Relaxed structures: CuPd(110) on CaTiO3(001) (orthorhombic perovskite structure)

The metal film is strained to fit the substrate, and the learned potential PET-MAD placed it. DFT then relaxed the substrate's upper half and the film's two nearest planes, with the rest of the film rigid.

The interface (8 Ca, 12 Cu, 24 O, 12 Pd and 8 Ti atoms), relaxed in r2SCAN+rVV10:
64
Lattice="5.4347 0 0 0 7.6078 0 0 0 28.8813" pbc="T T F"
O 4.517 0.058 5.5
O 4.517 3.744 5.5
O 2.549 5.705 5.979
Ca 0.188 5.705 6.199
Ca 0.227 1.901 6.401
O 2.591 1.901 6.447
Ti 3.031 3.855 6.432
Ti 3.031 7.555 6.432
O 1.121 3.99 7.495
O 1.121 7.42 7.495
O 3.794 4.058 8.058
O 3.794 7.353 8.058
O 5.297 1.902 8.684
Ti 0.14 0.014 9.054
Ca 2.972 1.901 9.133
Ti 0.14 3.789 9.054
Ca 2.568 5.705 9.132
O 0.127 5.705 9.452
O 1.579 0.308 10.22
O 1.579 3.496 10.22
O 4.305 0.292 10.701
O 4.299 3.504 10.697
O 2.836 5.704 11.422
Ca 5.278 5.714 11.747
Ti 2.836 0.012 11.842
Ca 0.247 1.902 11.766
Ti 2.826 3.795 11.828
O 2.574 1.896 12.2
O 1.063 4.099 12.855
O 1.111 7.284 12.893
O 3.804 4.014 13.407
O 3.84 7.388 13.413
O 5.327 1.891 14.174
Ti 0.18 3.812 14.439
Ca 2.964 1.914 14.49
Ti 0.202 7.581 14.464
Ca 2.785 5.702 14.622
O 5.273 5.692 14.963
O 1.748 0.159 15.449
O 1.714 3.655 15.388
Cu 4.889 5.566 17.029
Cu 2.909 0.381 17.12
Pd 0.148 0.545 17.177
Cu 1.267 3.024 17.161
Pd 3.991 2.999 17.196
Pd 2.184 5.481 17.366
Pd 3.934 6.798 19.132
Pd 2.078 1.725 19.166
Cu 4.786 1.722 19.209
Cu 3.044 4.212 19.241
Pd 0.267 4.275 19.158
Cu 1.171 6.843 19.176
Pd 0.238 0.425 21.178
Cu 2.955 0.425 21.178
Cu 1.144 2.961 21.178
Pd 3.861 2.961 21.178
Pd 2.05 5.497 21.178
Cu 4.767 5.496 21.178
Pd 2.05 1.693 23.275
Cu 4.767 1.693 23.276
Pd 0.238 4.229 23.275
Cu 2.955 4.228 23.276
Cu 1.144 6.764 23.276
Pd 3.861 6.764 23.275

The substrate's slab alone (8 Ca, 24 O and 8 Ti atoms), relaxed in r2SCAN+rVV10:
40
Lattice="5.4347 0 0 0 7.6078 0 0 0 28.8813" pbc="T T F"
O 4.517 0.058 5.5
O 4.517 3.744 5.5
O 2.549 5.705 5.979
Ca 0.188 5.705 6.199
Ca 0.227 1.901 6.401
O 2.591 1.901 6.447
Ti 3.031 3.855 6.432
Ti 3.031 7.555 6.432
O 1.121 3.99 7.495
O 1.121 7.42 7.495
O 3.794 4.058 8.058
O 3.794 7.353 8.058
O 5.297 1.902 8.684
Ti 0.14 0.014 9.054
Ca 2.972 1.901 9.133
Ti 0.14 3.789 9.054
Ca 2.568 5.705 9.132
O 0.127 5.705 9.452
O 1.579 0.308 10.22
O 1.579 3.496 10.22
O 4.305 0.302 10.691
O 4.305 3.501 10.691
O 2.836 5.705 11.432
Ca 5.289 5.705 11.75
Ti 2.855 0.012 11.841
Ca 0.255 1.902 11.76
Ti 2.855 3.791 11.841
O 2.576 1.902 12.206
O 1.071 4.057 12.832
O 1.071 7.354 12.832
O 3.827 3.993 13.403
O 3.827 7.418 13.403
O 5.303 1.902 14.44
Ca 2.937 1.902 14.491
Ti 0.307 3.856 14.458
Ti 0.307 7.555 14.458
Ca 2.9 5.705 14.702
O 5.262 5.705 14.914
O 1.791 0.06 15.393
O 1.792 3.743 15.393

The strained film alone (12 Cu and 12 Pd atoms), relaxed in r2SCAN+rVV10:
24
Lattice="5.4347 0 0 0 7.6078 0 0 0 28.8813" pbc="T T F"
Cu 2.048 0.773 17.769
Pd 4.764 0.772 17.786
Cu 0.236 3.309 17.769
Pd 2.953 3.308 17.786
Pd 1.141 5.844 17.786
Cu 3.859 5.845 17.769
Pd 1.139 2.038 19.75
Cu 3.855 2.038 19.752
Cu 2.044 4.574 19.752
Pd 4.762 4.574 19.75
Cu 0.232 7.11 19.752
Pd 2.95 7.11 19.75
Cu 2.049 0.774 21.745
Pd 4.766 0.774 21.745
Cu 0.237 3.31 21.745
Pd 2.954 3.31 21.745
Pd 1.143 5.846 21.745
Cu 3.86 5.846 21.745
Pd 1.143 2.042 23.842
Cu 3.86 2.042 23.843
Cu 2.049 4.578 23.843
Pd 4.766 4.578 23.842
Cu 0.237 7.114 23.843
Pd 2.954 7.114 23.842
